Relaxed structures: amorphous SiO2/HfO2 with an oxide layer of 75% Pm and 25% Ga

Each slab has the added oxide between SiO2 below and HfO2 above. Learned potentials melted, quenched and relaxed it. DFT then relaxed only its middle, for up to 12 steps.

A slab (Ga2Hf24O108Pm6Si24), relaxed in r2SCAN:
164
Lattice="10.5 0 0 0 10.5 0 0 0 29" pbc="T T F"
O 3.771 7.743 5.151
O 9.585 5.311 5.255
O 9.933 0.17 5.429
O 9.465 2.635 5.378
O 1.26 6.575 5.428
O 5.697 9.625 5.432
O 1.648 9.165 5.529
O 7.476 1.032 5.792
Si 2.315 7.725 5.847
O 9.752 8.157 5.808
O 6.062 6.858 5.922
Si 5.131 8.196 5.938
Si 10.224 6.617 5.993
Si 9.016 1.282 6.145
O 4.958 1.707 6.128
Si 0.182 9.459 6.145
Si 9.757 3.975 6.183
Si 6.038 0.501 6.255
O 5.662 4.224 6.497
O 0.708 3.971 6.9
Si 4.71 3.021 7.066
O 3.136 3.356 7.094
Si 5.891 5.716 7.096
O 8.655 4.036 7.371
O 2.402 7.455 7.457
O 4.741 8.423 7.509
O 9.818 6.382 7.564
O 0.458 9.829 7.721
O 6.136 0.165 7.814
O 9.345 1.273 7.766
Si 1.774 3.389 7.965
O 4.539 5.926 7.988
O 7.151 5.95 8.085
Si 8.667 5.42 8.205
Si 3.788 7.325 8.264
O 1.317 1.88 8.396
Si 0.189 0.711 8.555
O 5.104 2.772 8.611
Si 5.665 1.221 9.089
O 1.952 4.351 9.229
O 8.891 5.188 9.783
O 3.581 7.591 9.82
O 7.016 1.2 9.99
O 0.237 0.406 10.124
O 4.448 0.862 10.158
Si 2.32 4.182 10.788
O 2.644 2.625 11.094
Si 7.959 5.232 11.111
O 6.983 3.944 11.22
O 3.365 5.34 11.201
O 7.241 6.614 11.322
Si 3.363 6.981 11.299
Si 7.292 0.375 11.383
O 6.362 9.592 11.416
Si 3.855 1.588 11.509
Si 10.178 0.785 11.584
O 9.84 2.392 11.623
O 0.948 4.565 11.585
O 8.823 10.436 11.643
O 2.053 7.571 12.023
Ga 6.321 7.942 12.097
O 4.872 2.705 12.162
Si 10.217 3.772 12.323
O 9.062 4.928 12.293
O 4.551 7.523 12.256
Si 6.444 2.996 12.415
O 7.072 1.51 12.53
O 0.697 0.487 12.797
O 3.559 0.653 12.793
Pm 0.62 6.39 13.337
O 9.607 7.966 13.508
O 0.159 3.858 13.844
O 6.532 3.604 13.884
O 6.863 8.201 13.856
Pm 3.25 8.827 13.936
O 3.611 4.247 14.321
Si 0.825 0.752 14.417
Si 8.352 7.847 14.451
Pm 4.101 2.15 14.695
O 2.215 6.962 14.694
O 9.883 1.246 14.993
O 1.784 1.986 14.963
O 8.212 6.296 15.025
O 1.53 9.961 15.112
Ga 7.223 4.646 15.168
O 4.652 7.479 15.205
O 5.298 10.453 15.498
Hf 3.51 5.687 15.556
Hf 0.16 3.327 15.804
O 8.253 8.822 15.755
Hf 6.069 8.67 15.911
O 8.745 3.944 15.972
O 1.444 4.863 16.131
O 5.681 5.003 16.119
Pm 8.665 0.514 16.863
O 0.195 1.973 17.384
Pm 8.791 6.042 17.363
Pm 1.808 0.188 17.457
O 3.665 1.649 17.476
O 6.752 1.796 17.549
O 6.529 7.192 17.5
O 3.886 9.377 17.45
O 3.545 4.352 17.554
O 0.327 7.076 17.646
O 3.478 6.717 17.691
O 6.891 9.664 17.725
Hf 5.22 0.378 18.006
Hf 1.688 5.525 18.123
Hf 5.32 5.461 18.084
O 10.057 9.832 18.136
O 10.281 4.495 18.191
O 7.29 4.697 18.437
Hf 3.494 2.939 19.129
Hf 3.548 8.216 19.138
Hf 0.158 2.832 19.238
Hf 6.93 2.913 19.208
Hf 6.798 8.248 19.231
Hf 0.149 8.285 19.21
O 1.904 9.334 19.243
O 1.853 4.092 19.519
O 5.16 4.054 19.509
O 8.702 7.384 19.503
O 1.791 1.592 19.606
O 8.771 1.994 19.608
O 5.195 9.461 19.596
O 5.229 1.592 19.68
O 1.79 6.863 19.739
O 5.292 6.877 19.694
O 0.009 2.835 21.344
O 3.514 2.834 21.337
O 7.013 2.835 21.34
O 0.013 8.086 21.354
O 3.515 8.086 21.354
O 7.017 8.089 21.355
O 0.013 0.308 21.541
O 3.513 0.307 21.54
O 7.013 0.307 21.548
O 0.015 5.56 21.541
O 3.514 5.56 21.537
O 7.014 5.562 21.542
Hf 1.763 1.424 21.824
Hf 5.263 1.423 21.826
Hf 8.762 1.425 21.829
Hf 1.765 6.677 21.835
Hf 5.264 6.678 21.834
Hf 8.765 6.678 21.836
Hf 0.013 4.088 22.928
Hf 3.513 4.087 22.922
Hf 7.012 4.087 22.926
Hf 0.013 9.342 22.936
Hf 3.513 9.341 22.937
Hf 7.013 9.339 22.94
O 1.764 2.795 23.293
O 5.262 2.793 23.295
O 8.76 2.795 23.301
O 1.763 8.048 23.308
O 5.265 8.045 23.31
O 8.766 8.047 23.311
O 1.765 5.236 23.355
O 5.261 5.234 23.355
O 8.763 5.235 23.356
O 1.763 10.491 23.358
O 5.26 10.488 23.361
O 8.764 10.49 23.362

A slab (Ga2Hf24O108Pm6Si24), relaxed in r2SCAN:
164
Lattice="10.5 0 0 0 10.5 0 0 0 29" pbc="T T F"
O 0.125 0.099 5.107
O 0.422 7.996 5.165
O 2.744 9.601 5.314
O 8.546 9.056 5.411
O 8.246 1.367 5.532
Si 1.164 9.407 5.573
O 7.656 3.997 5.716
O 8.871 6.288 5.675
Si 9.131 0.048 5.814
Si 9.46 7.758 5.895
O 4.395 0.877 6.264
O 6.388 6.367 6.251
O 4.925 8.612 6.329
Si 7.792 2.586 6.521
Si 7.702 5.45 6.45
Si 3.871 9.848 6.499
O 3.899 6.18 6.971
Si 5.206 7.167 7.012
O 3.931 3.467 7.075
O 6.352 2.299 7.175
O 1.158 9.436 7.185
Si 4.771 2.083 7.307
O 9.299 10.493 7.444
O 9.624 7.905 7.53
O 8.867 2.793 7.732
Si 3.706 4.853 7.907
Si 10.282 9.322 7.991
O 7.91 5.144 8.056
O 3.472 9.816 8.087
O 2.251 5.004 8.606
O 5.641 7.363 8.577
O 4.45 1.598 8.82
Si 8.786 3.986 8.843
O 4.875 4.702 9.05
O 10.256 4.476 9.219
Si 3.437 0.418 9.277
O 1.919 0.938 9.579
O 10.25 9.308 9.622
Si 1.237 4.611 9.79
Si 6.412 7.591 9.996
O 7.824 8.36 9.965
O 7.989 3.575 10.144
O 6.425 1.312 10.575
O 1.748 3.303 10.59
Si 5.348 5.005 10.552
O 6.531 6.087 10.608
O 3.948 10.283 10.666
O 1.335 5.854 10.8
Si 9.148 8.9 10.771
Si 1.371 1.744 10.895
O 10.269 1.682 11.098
Si 7.073 2.648 11.06
O 5.497 8.382 11.075
O 2.857 7.899 11.212
O 4.002 5.496 11.353
O 5.833 3.738 11.481
Si 2.599 6.367 11.626
Si 4.04 8.929 11.567
O 9.692 7.715 11.731
O 8.77 10.184 11.734
O 2.084 1.172 12.214
Si 9.308 1.146 12.323
O 7.979 2.159 12.359
Pm 5.826 0.504 12.606
O 4.185 9.407 13.074
O 2.411 6.063 13.162
O 4.261 1.959 13.424
Si 9.705 7.492 13.367
Pm 4.027 4.281 13.548
Si 2.646 1.639 13.686
O 9.971 1.158 13.763
O 8.164 7.827 13.816
O 10.328 6.115 13.933
O 2.06 3.132 13.975
O 0.332 8.521 13.986
O 6.673 10.021 14.406
O 2.419 0.587 14.873
O 8.373 3.816 14.924
Hf 1.733 7.11 14.857
Pm 10.495 3.933 15.044
O 3.788 7.213 15.006
Si 7.502 8.761 14.981
O 5.397 4.789 15.108
Pm 0.171 10.299 15.53
Pm 4.197 9.505 15.642
Ga 6.955 3.86 15.977
O 1.456 5.592 16.045
O 6.39 8.09 15.969
O 8.682 9.081 16.036
O 1.838 8.695 16.133
Hf 5.182 6.448 16.356
O 6.345 2.265 16.619
O 1.037 3.088 17.012
O 6.788 5.354 17.072
O 4.128 8.156 17.498
O 0.871 0.095 17.721
O 4.088 5.634 17.75
O 3.437 0.226 17.876
Hf 2.102 4.936 17.878
O 8.732 0.183 17.956
O 8.496 3.244 17.986
O 8.725 7.055 18.024
Hf 7.703 8.786 18.047
O 3.34 3.297 18.074
Hf 7.287 1.626 18.213
Hf 1.97 1.77 18.237
Hf 2.213 8.925 18.188
O 6.192 10.207 18.388
O 1.92 6.957 18.475
Ga 7.338 5.838 18.755
O 6.245 7.457 18.816
O 0.573 4.753 19.143
Hf 4.372 6.905 19.401
O 5.74 1.991 19.517
Hf 9.949 0.071 19.581
Hf 4.615 0.206 19.555
O 0.512 1.875 19.621
Hf 9.617 3.45 19.575
Hf 4.57 3.66 19.647
Pm 10.323 6.94 19.574
O 5.794 5.181 19.738
O 0.785 9.046 19.679
O 3.559 8.841 19.948
O 8.546 8.954 19.932
O 3.208 1.692 20.046
O 8.463 1.693 20.099
O 3.185 5.215 20.067
O 8.532 5.199 20.058
O 4.403 0.018 21.7
O 9.655 0.019 21.711
O 4.403 3.525 21.705
O 9.654 3.521 21.712
O 4.402 7.017 21.702
O 9.655 7.016 21.712
O 1.876 0.017 21.898
O 7.128 0.019 21.901
O 1.873 3.521 21.892
O 7.129 3.519 21.902
O 1.873 7.015 21.898
O 7.127 7.019 21.904
Hf 2.992 1.77 22.18
Hf 8.245 1.768 22.192
Hf 2.993 5.269 22.184
Hf 8.245 5.271 22.195
Hf 2.991 8.767 22.181
Hf 8.243 8.769 22.194
Hf 0.41 0.017 23.293
Hf 5.653 0.017 23.286
Hf 0.411 3.518 23.293
Hf 5.657 3.519 23.289
Hf 0.408 7.016 23.296
Hf 5.653 7.018 23.29
O 1.558 1.771 23.709
O 4.36 1.77 23.654
O 6.802 1.768 23.713
O 9.615 1.769 23.666
O 1.557 5.264 23.716
O 4.359 5.277 23.663
O 6.801 5.267 23.717
O 9.612 5.274 23.672
O 1.558 8.765 23.715
O 4.36 8.77 23.655
O 6.802 8.769 23.718
O 9.616 8.77 23.665

A slab (Ga2Hf24O108Pm6Si24), relaxed in r2SCAN:
164
Lattice="10.5 0 0 0 10.5 0 0 0 29" pbc="T T F"
O 7.008 1.477 5.173
O 7.602 4.289 5.206
O 7.91 9.407 5.259
O 3.692 1.853 5.374
O 8.846 6.849 5.432
O 3.615 4.779 5.474
O 2.352 7.379 5.549
O 5.194 10.15 5.577
O 0.074 8.82 5.782
Si 6.789 10.482 5.818
Si 7.038 2.917 5.943
O 2.514 9.981 5.876
Si 9.007 8.393 5.985
Si 3.836 0.393 6.128
Si 3.943 3.288 6.128
Si 7.943 5.652 6.079
Si 2.973 6.073 6.297
Si 1.629 8.667 6.27
O 6.534 6.389 6.391
O 5.534 3.272 6.484
O 1.665 5.462 7.048
O 8.116 2.613 7.109
O 4.109 6.675 7.303
O 2.869 3.189 7.358
O 8.678 5.124 7.443
O 6.96 10.434 7.439
O 8.649 8.45 7.583
O 3.984 0.674 7.733
O 0.127 3.354 7.662
Si 5.672 6.67 7.722
Si 1.584 4.051 7.826
O 1.655 8.47 7.896
Si 9.042 3.619 7.957
O 6.181 8.06 8.418
Si 7.398 9.168 8.359
Si 2.728 10.128 8.556
O 5.913 5.393 8.69
O 1.532 0.699 8.844
O 8.218 3.611 9.359
O 1.759 4.336 9.4
Si 6.93 4.614 9.739
O 7.714 9.678 9.846
O 9.608 1.042 9.919
O 3.42 9.691 9.941
Si 0.7 0.841 10.242
O 7.808 5.743 10.521
O 5.93 3.655 10.595
Si 8.362 0.34 10.743
O 4.885 1.151 10.793
Si 1.23 3.992 10.863
O 1.076 2.334 11.009
O 10.313 4.77 11.047
O 7.405 1.589 11.18
O 0.994 10.143 11.213
Si 4.215 10.24 11.28
Si 5.916 2.253 11.443
O 5.259 9.031 11.607
Si 8.883 5.33 11.68
O 2.569 4.33 11.791
O 3.923 6.718 11.884
O 8.915 10.404 12.176
Si 5.114 7.695 12.514
O 8.173 4.25 12.633
O 9.178 6.692 12.556
O 6.598 7.058 12.584
O 3.506 0.04 12.713
Si 3.292 5.471 12.721
Pm 9.39 2.26 12.84
O 5.564 2.474 12.987
Pm 0.152 9.412 13.204
Pm 2.526 2.066 13.339
O 0.532 3.763 13.353
Si 7.914 7.127 13.548
O 0.63 0.97 13.67
O 4.419 4.958 13.726
O 2.04 5.917 13.79
O 4.68 8.002 14.034
O 8.378 8.612 14.094
Si 1.087 4.688 14.525
Pm 6.513 4.05 14.553
O 8.311 2.41 14.722
O 7.72 6.285 14.898
Pm 4.586 10.092 15.078
O 2.192 3.727 15.245
O 3.086 1.217 15.417
O 0.11 5.289 15.641
Pm 3.758 6.474 15.568
O 0.009 8.763 15.679
O 3 8.753 15.863
Hf 8.517 8.405 16.102
O 6.237 2.022 16.173
O 0.031 1.613 16.397
O 5.411 5.128 16.358
O 6.429 8.791 16.401
Hf 8.597 1.816 16.522
Hf 1.867 2.193 16.656
Ga 1.443 8.561 16.779
O 8.682 10.208 17.18
O 1.6 6.742 17.352
O 8.928 3.64 17.464
O 9.146 7.051 17.521
O 3.735 3.221 17.669
Hf 0.068 5.362 17.659
O 1.185 3.751 17.842
O 4.187 7.061 17.801
O 4.655 0.024 17.856
Hf 5.415 2.077 17.934
Ga 5.394 5.318 18.168
Hf 5.56 8.573 18.17
O 1.977 1.48 18.628
O 7.364 1.533 18.566
O 1.933 8.997 18.583
O 6.516 6.706 18.721
O 6.315 3.794 18.799
Hf 2.719 7.049 19.194
Hf 8.611 10.472 19.227
Hf 3.139 0.05 19.3
Hf 8.216 3.368 19.288
Hf 2.64 3.652 19.293
Hf 8.309 7.198 19.35
O 7.141 9.057 19.289
O 1.521 5.457 19.527
O 4.087 5.23 19.628
O 9.206 5.285 19.603
O 4.278 1.781 19.833
O 9.492 1.77 19.815
O 4.193 8.72 19.821
O 9.614 8.772 19.795
O 3.024 0.037 21.426
O 8.274 0.02 21.425
O 3.025 3.531 21.419
O 8.274 3.521 21.42
O 3.024 7.04 21.422
O 8.274 7.024 21.423
O 0.303 0.031 21.621
O 5.554 0.029 21.618
O 0.303 3.528 21.621
O 5.553 3.528 21.615
O 0.301 7.033 21.622
O 5.553 7.032 21.617
Hf 4.438 1.779 21.904
Hf 9.689 1.778 21.907
Hf 4.441 5.28 21.901
Hf 9.691 5.277 21.906
Hf 4.437 8.781 21.908
Hf 9.687 8.78 21.91
Hf 1.774 0.033 23.012
Hf 7.023 0.023 23.009
Hf 1.779 3.531 23.007
Hf 7.026 3.523 23.005
Hf 1.776 7.034 23.009
Hf 7.024 7.024 23.008
O 0.628 1.783 23.437
O 3.072 1.786 23.381
O 5.877 1.777 23.432
O 8.318 1.772 23.378
O 0.634 5.283 23.432
O 3.075 5.284 23.373
O 5.881 5.277 23.429
O 8.323 5.268 23.378
O 0.627 8.785 23.438
O 3.07 8.785 23.383
O 5.876 8.777 23.436
O 8.318 8.769 23.384

A slab (Ga2Hf24O108Pm6Si24), relaxed in r2SCAN:
164
Lattice="10.5 0 0 0 10.5 0 0 0 29" pbc="T T F"
O 0.666 5.363 5.142
O 9.705 2.914 5.224
O 2.442 7.147 5.512
O 4.953 0.424 5.583
O 10.183 0.298 5.651
O 7.594 1.298 5.662
O 0.193 8.203 5.748
O 2.316 9.972 5.749
Si 9.18 1.547 6.001
Si 10.303 4.247 5.957
O 4.221 5.457 5.99
Si 0.956 6.766 5.965
O 5.508 2.968 6.118
O 4.506 8.368 6.21
Si 0.749 9.684 6.214
Si 6.073 1.426 6.265
O 6.653 5.391 6.255
Si 3.874 9.891 6.285
O 9.153 5.271 6.416
Si 3.725 6.947 6.448
Si 5.353 4.503 6.635
O 0.578 3.699 7.279
Si 7.882 5.614 7.261
O 9.308 1.839 7.599
O 0.909 6.389 7.564
O 6.154 0.969 7.83
O 0.769 9.697 7.847
O 3.804 10.355 7.849
O 7.91 7.113 7.911
O 3.369 6.848 8.044
O 5.13 4.514 8.256
Si 10.492 2.656 8.374
O 7.689 4.542 8.482
Si 4.909 0.551 8.799
O 1.204 1.643 8.752
Si 2.011 6.292 8.75
Si 0.908 0.099 9.143
Si 6.324 4.66 9.413
O 2.18 4.883 9.473
Si 7.982 7.194 9.554
O 5.725 9.92 9.721
O 9.941 0.102 9.786
O 9.728 2.814 9.83
O 1.499 7.418 9.805
O 6.592 6.287 9.942
O 4.087 1.189 10.119
O 9.399 6.658 10.082
O 2.031 10.077 10.143
O 7.773 8.652 10.188
O 7.772 0.948 10.615
Si 9.355 1.388 10.591
O 5.986 3.771 10.656
Si 7.032 10.004 10.702
Si 0.264 7.156 10.89
Si 3.165 0.143 11.125
Si 2.181 4.96 11.129
Pm 4.882 7.396 11.283
O 2.261 3.437 11.605
O 3.599 5.611 11.617
O 0.885 5.81 11.559
O 10.474 8.403 11.809
O 3.917 9.391 11.823
O 10.093 1.321 12.015
O 6.719 9.797 12.282
O 2.54 0.912 12.416
Pm 4.513 3.28 12.365
O 6.335 7.321 12.882
Hf 1.121 2.478 13.128
O 10.489 4.011 13.072
Pm 10.16 9.898 13.417
O 8.543 5.627 13.569
Si 6.694 8.736 13.573
O 5.052 1.552 13.862
O 5.827 4.424 13.865
Si 10.034 5.138 14.1
O 0.555 6.402 14.102
O 2.667 3.014 14.307
O 8.176 8.943 14.271
Pm 3.607 10.212 14.296
Si 7.302 4.945 14.372
O 0.063 1.546 14.546
O 1.441 8.897 14.502
O 7.862 3.401 14.659
O 5.51 8.97 14.671
Hf 6.138 2.447 15.239
Si 0.978 7.499 15.227
O 9.991 4.461 15.591
O 7.459 1.161 15.747
O 7.154 5.819 15.734
Hf 9.178 2.251 15.917
Ga 3.043 2.549 16.028
O 2.221 6.879 16.071
O 10.086 7.636 16.108
Ga 8.766 8.972 16.082
O 2.919 0.711 16.216
O 9.651 0.019 16.426
O 4.81 2.95 16.627
Pm 5.593 7.234 16.602
O 7.534 8.433 17.252
O 7.899 3.448 17.395
O 2.351 3.546 17.396
Pm 8.966 5.497 17.404
O 10.282 2.35 17.59
Hf 2.431 5.65 17.611
O 4.395 5.455 17.71
O 4.182 8.861 17.657
O 1.029 9.236 18.049
Hf 2.971 0.03 18.235
Hf 10.204 0.329 18.348
O 0.595 5.283 18.295
O 4.158 1.484 18.754
Hf 4.387 3.421 18.754
O 6.167 7.019 18.893
O 8.357 0.936 18.951
O 1.411 1.238 19.028
Hf 0.916 3.269 19.105
O 9.262 7.017 19.108
O 2.504 6.952 19.163
Hf 7.887 2.776 19.289
Hf 7.647 8.362 19.314
Hf 0.604 7.817 19.38
Hf 4.365 7.947 19.448
O 6.12 3.756 19.679
O 9.524 3.847 19.777
O 2.699 4.104 19.762
O 9.639 9.38 19.801
O 5.989 9.339 19.885
O 2.878 9.401 19.901
O 0.84 2.874 21.479
O 4.343 2.872 21.474
O 7.842 2.876 21.473
O 0.849 8.125 21.46
O 4.343 8.123 21.471
O 7.842 8.126 21.464
O 0.847 0.155 21.657
O 4.348 0.151 21.67
O 7.844 0.153 21.665
O 0.848 5.4 21.663
O 4.346 5.399 21.664
O 7.846 5.403 21.662
Hf 2.595 9.537 21.949
Hf 9.596 9.54 21.943
Hf 2.596 4.284 21.957
Hf 6.096 4.286 21.953
Hf 9.595 4.288 21.958
Hf 6.096 9.538 21.955
Hf 0.849 6.877 23.047
Hf 7.847 6.875 23.049
Hf 0.845 1.619 23.059
Hf 4.346 1.623 23.059
Hf 7.846 1.624 23.057
Hf 4.347 6.87 23.054
O 2.595 2.916 23.433
O 6.093 2.917 23.428
O 9.589 2.92 23.435
O 2.59 8.169 23.424
O 6.099 8.166 23.427
O 9.597 8.171 23.414
O 2.592 0.474 23.478
O 6.098 0.474 23.485
O 9.598 0.476 23.475
O 2.598 5.726 23.479
O 6.097 5.724 23.477
O 9.598 5.731 23.477

A slab (Ga2Hf24O108Pm6Si24), relaxed in r2SCAN:
164
Lattice="10.5 0 0 0 10.5 0 0 0 30" pbc="T T F"
O 9.567 7.525 5.513
O 6.724 8.22 5.491
O 1.742 6.793 5.969
O 4.538 7.1 6.012
Si 8.147 7.855 6.281
Si 5.357 8.448 6.43
Si 0.199 6.823 6.491
O 7.968 3.675 6.661
O 10.166 5.298 6.741
Si 3.17 6.574 6.741
O 4.016 9.436 6.772
O 5.403 3.307 6.941
O 6.979 1.038 6.954
O 3.407 5.007 6.992
O 7.877 6.436 7.125
O 8.493 9.266 7.063
Si 6.842 2.643 7.289
Si 8.683 5.002 7.347
O 6.141 8.973 7.787
Si 7.304 10.127 7.774
Si 4.506 4.257 7.908
O 0.11 7.643 7.893
O 3.148 7.397 8.145
Si 3.329 9.028 8.22
O 1.824 9.548 8.47
O 5.345 5.358 8.821
O 6.963 2.756 8.899
O 3.683 3.305 8.919
O 8.854 4.557 8.92
Si 0.592 8.653 9.057
O 7.638 0.006 9.301
O 9.391 1.949 9.547
O 4.172 9.455 9.536
O 10.077 9.801 9.54
Si 8.352 3.193 9.662
Si 9.025 0.433 10.022
Si 5.361 5.691 10.398
O 1.013 7.873 10.384
Si 3.645 3.229 10.557
O 4.676 7.103 10.707
O 6.869 5.729 10.923
Si 4.447 8.69 10.947
O 2.118 3.251 11.067
O 4.471 4.534 11.122
O 0.758 5.358 11.092
O 8.127 3.364 11.237
O 9.209 6.844 11.181
O 4.266 1.912 11.314
Si 0.306 6.87 11.462
O 8.839 0.653 11.607
O 5.791 9.356 11.599
Si 7.95 6.286 11.99
Si 1.236 4.174 12.068
O 3.292 8.723 12.053
O 10.442 3.333 12.626
O 9.673 8.998 12.586
Si 8.822 3.533 12.702
O 1.023 7.248 12.834
Pm 1.286 9.692 12.762
Si 3.903 1.622 12.897
O 7.224 7.384 12.909
O 8.405 5.104 13.021
Si 8.929 10.318 13.022
O 2.359 1.24 13.174
Si 5.919 9.747 13.154
O 2.047 4.652 13.383
O 4.855 0.42 13.492
O 7.395 10.217 13.605
Pm 3.071 6.811 13.661
O 4.164 2.888 13.848
O 8.124 2.707 13.861
O 9.813 0.493 14.204
O 5.299 5.991 14.162
Si 6.39 7.174 14.292
O 5.484 8.593 14.267
Pm 6.175 3.679 14.584
O 2.291 9.073 14.624
Pm 1.976 2.789 14.982
O 7.442 7 15.478
O 6.304 1.69 15.618
O 1.873 6.888 15.698
Pm 8.275 0.922 15.995
Si 1.837 8.502 16.056
Pm 4.86 0.116 16.233
O 0.253 3.977 16.437
O 3.052 4.379 16.37
O 3.247 1.743 16.574
O 6.711 4.354 16.647
Ga 1.51 5.347 16.571
O 0.451 8.95 16.743
O 6.903 9.721 16.795
Ga 7.178 6.085 16.997
O 3.111 8.879 17.004
Hf 3.601 3.178 17.967
O 6.146 7.134 18.091
O 5.438 2.125 18.186
O 8.611 2.678 18.215
O 8.743 0.096 18.342
O 8.459 5.344 18.322
O 1.093 5.697 18.297
Hf 10.27 3.965 18.518
O 1.569 0.19 18.6
O 1.617 3.056 18.594
Hf 6.796 3.667 18.644
O 4.977 4.663 18.64
Hf 10.38 9.403 18.639
Hf 6.975 9.031 18.688
O 4.985 9.972 18.657
O 8.868 8.047 18.926
Hf 3.047 9.23 18.994
O 3.588 7.437 19.617
O 1.238 8.223 19.575
O 3.529 2.297 19.914
Hf 5.163 6.241 19.922
Hf 5.194 1.102 19.997
Hf 8.645 1.326 20
Hf 1.603 1.55 20.064
Hf 1.764 6.333 20.057
Hf 8.403 6.46 20.078
O 6.875 2.355 20.246
O 10.276 2.567 20.152
O 6.915 5.013 20.397
O 10.303 5.357 20.41
O 6.739 7.603 20.386
O 6.962 10.333 20.376
O 10.276 10.461 20.491
O 3.318 5.162 20.558
O 3.337 10.417 20.584
O 1.606 6.307 22.146
O 5.101 6.31 22.148
O 8.602 6.313 22.145
O 1.598 1.058 22.153
O 5.109 1.059 22.151
O 8.603 1.065 22.151
O 1.604 3.778 22.342
O 5.102 3.78 22.338
O 8.603 3.785 22.346
O 1.601 9.03 22.343
O 5.102 9.032 22.347
O 8.602 9.035 22.342
Hf 3.353 4.896 22.629
Hf 6.852 4.899 22.628
Hf 10.354 4.897 22.628
Hf 3.352 10.144 22.634
Hf 6.852 10.15 22.635
Hf 10.352 10.15 22.634
Hf 1.602 2.311 23.736
Hf 5.103 2.313 23.733
Hf 8.602 2.312 23.737
Hf 1.601 7.558 23.732
Hf 5.101 7.559 23.734
Hf 8.601 7.563 23.73
O 3.354 1.016 24.103
O 6.856 1.018 24.111
O 10.35 1.017 24.111
O 3.352 6.264 24.104
O 6.851 6.267 24.103
O 10.354 6.266 24.1
O 3.353 3.458 24.159
O 6.85 3.461 24.157
O 10.353 3.46 24.16
O 3.349 8.706 24.162
O 6.852 8.708 24.16
O 10.35 8.707 24.159

A slab (Ga2Hf24O108Pm6Si24), relaxed in r2SCAN:
164
Lattice="10.5 0 0 0 10.5 0 0 0 29" pbc="T T F"
O 8.241 4.316 5.06
O 5.349 4.508 5.192
O 0.232 5.026 5.179
O 10.277 2.437 5.581
O 2.716 5.594 5.593
O 0.695 7.567 5.649
Si 9.689 3.949 5.765
O 0.072 10.287 5.828
Si 6.854 4.629 5.875
O 8.18 1.117 6.022
Si 1.188 6.043 5.997
O 2.595 9.152 6.008
Si 3.985 4.705 6.118
O 5.634 1.477 6.241
Si 0.996 9.025 6.316
Si 9.772 1.103 6.38
O 3.477 3.138 6.356
O 6.851 6.189 6.384
O 5.046 8.304 6.821
Si 7.044 1.832 6.936
O 6.988 3.467 7.026
Si 4.295 1.884 7.054
Si 3.743 9.258 7.158
Si 5.669 6.847 7.324
O 3.729 0.395 7.371
O 9.613 4.097 7.393
O 4.532 5.652 7.368
O 0.929 5.877 7.608
O 0.747 9.041 7.927
O 9.845 1.242 8.031
O 7.288 1.22 8.432
O 4.702 2.615 8.438
Si 10.188 5.199 8.431
O 3.22 8.6 8.551
O 8.946 6.193 8.715
O 6.398 7.083 8.749
Si 1.815 9.203 9.102
Si 8.705 1.093 9.223
O 1.878 0.278 9.461
Si 7.686 6.615 9.636
O 2.795 3.955 9.672
O 0.239 4.598 9.807
Si 4.092 3.005 9.87
O 8.972 10.13 9.868
O 1.381 8.377 10.405
O 8.573 2.067 10.529
O 5.239 3.806 10.63
O 8.252 7.763 10.606
Si 1.493 4.016 10.674
O 7.212 5.462 10.661
Si 2.143 1.119 10.82
O 3.669 1.689 10.76
O 1.192 2.408 10.946
Si 8.683 9.193 11.139
Si 6.23 4.601 11.584
Si 1.174 9.032 11.859
O 1.782 0.039 11.992
O 1.816 4.87 11.992
Si 8.498 2.597 12.075
O 10.02 9.123 12.115
O 7.498 9.699 12.098
O 7.124 3.477 12.378
O 9.75 3.465 12.415
O 5.441 5.324 12.797
O 4.278 8.76 12.788
O 1.61 8.029 13.004
O 8.268 1.4 13.213
Si 7.505 10.473 13.51
Pm 3.698 6.782 13.62
Pm 0.403 4.738 13.793
O 5.964 0.054 14.044
Si 4.686 9.465 14.164
Pm 0.032 8.247 14.604
Pm 5.912 3.938 14.71
O 8.418 9.784 14.681
O 9.499 6.348 14.942
O 3.406 10.098 14.933
O 1.794 6.579 15.037
O 2.102 3.921 15.094
O 5.244 8.208 15.074
O 9.351 3.702 15.216
O 4.28 2.374 15.679
O 7.006 2.174 15.828
O 4.372 5.292 15.751
Pm 9.123 1.585 15.946
Si 2.733 2.779 16.031
O 1.669 1.562 16.14
O 6.988 5.13 16.323
O 0.778 9.361 16.415
Ga 2.379 10.357 16.379
Hf 9.004 5.158 16.5
Pm 6.883 8.944 16.51
Hf 2.286 5.591 16.645
Ga 5.621 1.922 16.966
O 5.528 0.125 17.344
O 0.399 4.718 17.265
O 8.452 10.434 17.431
O 2.892 3.602 17.466
Hf 5.484 5.51 17.705
O 8.972 7.252 17.728
O 3.72 6.527 17.815
O 8.781 3.404 17.913
O 1.356 7.045 17.876
O 6.299 7.295 17.923
O 3.044 10.449 18.11
O 5.526 3.351 18.233
Hf 0.118 8.546 18.242
O 0.13 0.086 18.811
Hf 0.15 3.83 19.099
O 6.94 5.296 19.293
Hf 5.2 10.367 19.295
Hf 8.528 0.15 19.393
Hf 7.739 7.217 19.385
O 6.902 9.218 19.395
O 6.816 1.383 19.47
O 1.55 2.324 19.509
Hf 7.528 3.333 19.497
Hf 3.317 3.497 19.465
O 1.792 5.008 19.539
Hf 2.7 6.978 19.485
Hf 1.906 0.277 19.671
O 1.522 8.681 19.752
O 9.284 8.664 19.923
O 4.074 1.579 19.976
O 9.294 2.049 19.986
O 9.426 5.101 19.991
O 4.255 5.252 19.952
O 4.189 8.739 19.977
O 2.865 0.004 21.598
O 8.115 0.007 21.6
O 2.867 3.511 21.599
O 8.117 3.504 21.6
O 2.866 7.006 21.599
O 8.116 7.008 21.599
O 0.143 0.004 21.796
O 5.396 0.007 21.796
O 0.147 3.505 21.795
O 5.395 3.506 21.797
O 0.145 7.001 21.796
O 5.395 7.007 21.794
Hf 4.283 1.755 22.08
Hf 9.532 1.756 22.082
Hf 4.281 5.256 22.082
Hf 9.531 5.253 22.083
Hf 4.281 8.757 22.081
Hf 9.53 8.753 22.081
Hf 1.618 0.003 23.183
Hf 6.869 0.005 23.187
Hf 1.619 3.505 23.186
Hf 6.869 3.505 23.186
Hf 1.619 7.002 23.186
Hf 6.867 7.006 23.185
O 0.474 1.755 23.609
O 2.915 1.757 23.551
O 5.723 1.755 23.611
O 8.166 1.758 23.557
O 0.472 5.253 23.612
O 2.915 5.258 23.558
O 5.722 5.257 23.609
O 8.163 5.256 23.554
O 0.474 8.753 23.606
O 2.916 8.755 23.556
O 5.724 8.758 23.608
O 8.166 8.756 23.558
